Relaxed structures from a DFT study of the etch step *Ti + *OH + HCl(g) → *Ti-Cl + H2O(g) (HCl turning OH into H2O; once the site has reacted with 1 HCl) on bare anatase TiO2(101)

They can include metastable forms and reference structures, such as a clean host or a free molecule. Learned potentials proposed many of the starting structures, and made any amorphous part.

A slab (Cl2O95Ti48), relaxed in r2SCAN+rVV10 with the first 36 atoms held:
145
Lattice="11.3252 0 0 0 10.2475 0 0 0 30" pbc="T T F"
O 3.773 1.525 6
O 7.548 1.525 6
O 11.323 1.525 6
O 1.885 6.649 6
O 5.661 6.649 6
O 9.436 6.649 6
O 1.886 3.627 6.66
O 5.661 3.627 6.66
O 9.436 3.627 6.66
O 3.773 8.751 6.66
O 7.548 8.751 6.66
O 11.323 8.751 6.66
Ti 3.774 3.12 6.878
Ti 7.549 3.12 6.878
Ti 11.324 3.12 6.878
Ti 1.886 8.243 6.878
Ti 5.661 8.243 6.878
Ti 9.436 8.243 6.878
Ti 3.773 0.345 7.408
Ti 7.548 0.345 7.408
Ti 11.323 0.345 7.408
O 3.773 5.083 7.402
O 7.548 5.083 7.402
O 11.323 5.083 7.402
Ti 1.885 5.469 7.408
Ti 5.66 5.469 7.408
Ti 9.435 5.469 7.408
O 1.886 10.207 7.402
O 5.661 10.207 7.402
O 9.436 10.207 7.402
O 3.773 2.171 8.378
O 7.549 2.171 8.378
O 11.324 2.171 8.378
O 1.886 7.295 8.378
O 5.661 7.295 8.378
O 9.436 7.295 8.378
O 5.66 5.041 9.449
O 1.886 5.04 9.452
O 9.436 5.042 9.452
O 3.773 10.163 9.454
O 7.55 10.163 9.452
O 11.322 10.161 9.467
Ti 11.319 1.635 10.313
Ti 3.776 1.67 10.321
Ti 7.552 1.67 10.321
Ti 1.883 6.806 10.302
Ti 5.663 6.795 10.32
Ti 9.437 6.794 10.32
O 1.885 2.069 10.366
O 5.661 2.068 10.369
O 9.438 2.066 10.373
O 0.001 7.192 10.38
O 3.771 7.193 10.373
O 7.548 7.195 10.372
O -0.001 3.567 10.939
O 3.772 3.563 10.943
O 7.55 3.563 10.942
O 1.887 8.686 10.946
O 5.66 8.689 10.947
Ti 1.875 3.931 10.98
Ti 5.662 3.949 10.988
Ti 9.445 3.947 10.992
O 9.436 8.688 10.95
Ti 3.774 9.076 10.997
Ti 7.55 9.076 10.996
Ti 11.322 9.058 11.064
O 3.766 0.615 11.848
O 7.547 0.613 11.843
O 1.879 5.736 11.841
O 5.663 5.733 11.84
O 9.441 5.736 11.845
O 0.008 0.617 11.857
O 1.885 3.532 12.971
O 5.655 3.532 12.957
O 9.444 3.536 12.956
O 0.001 8.656 12.995
O 3.765 8.662 12.963
O 7.555 8.661 12.962
Ti 1.878 5.374 13.734
Ti 11.314 0.143 13.81
Ti 3.784 0.2 13.814
Ti 7.554 0.2 13.814
Ti 5.664 5.322 13.804
Ti 9.436 5.325 13.806
O 1.885 0.59 13.885
O 5.659 0.585 13.856
O 9.44 0.583 13.856
O 0.001 5.707 13.888
O 3.77 5.713 13.854
O 7.549 5.705 13.863
O 7.549 2.077 14.428
O 5.663 7.205 14.41
O 0.003 2.081 14.458
O 3.769 2.072 14.464
Ti 1.869 2.451 14.475
Ti 5.663 2.482 14.486
Ti 9.447 2.475 14.481
O 1.889 7.199 14.461
O 9.432 7.196 14.455
Ti 3.781 7.601 14.489
Ti 7.551 7.605 14.492
Ti 11.316 7.554 14.678
O 5.653 4.237 15.343
O 9.438 4.233 15.341
O 1.888 4.271 15.343
O 3.782 9.36 15.35
O 7.552 9.364 15.349
O 11.314 9.377 15.376
O 5.676 1.989 16.432
O 9.426 1.993 16.422
O 3.837 7.118 16.432
O 7.514 7.123 16.434
O 1.874 2.065 16.517
O 11.304 7.135 16.519
Ti 1.853 4.008 17.186
Ti 5.654 3.816 17.391
Ti 9.431 3.846 17.369
O 0.005 4.239 17.395
O 3.77 4.221 17.374
O 7.537 4.212 17.371
Ti 3.818 8.943 17.381
Ti 7.559 8.942 17.4
Ti 11.28 8.88 17.384
O 5.67 9.335 17.386
O 9.428 9.335 17.4
O 1.888 9.351 17.355
Ti 1.862 0.922 17.876
Ti 5.67 1.049 17.937
Ti 9.438 1.066 17.933
Ti 3.806 6.181 17.944
Ti 7.539 6.17 17.937
O 3.775 0.532 18.122
O 0 0.562 18.124
O 1.913 5.72 18.065
O 9.399 5.685 18.113
O 7.549 0.546 18.154
O 5.662 5.648 18.186
Ti 11.296 6.117 18.38
O 5.644 2.646 18.804
O 9.435 2.669 18.783
O 3.779 7.789 18.801
O 7.545 7.775 18.807
O 11.321 7.864 18.877
Cl 1.931 2.683 19.41
Cl 11.321 5.302 20.46
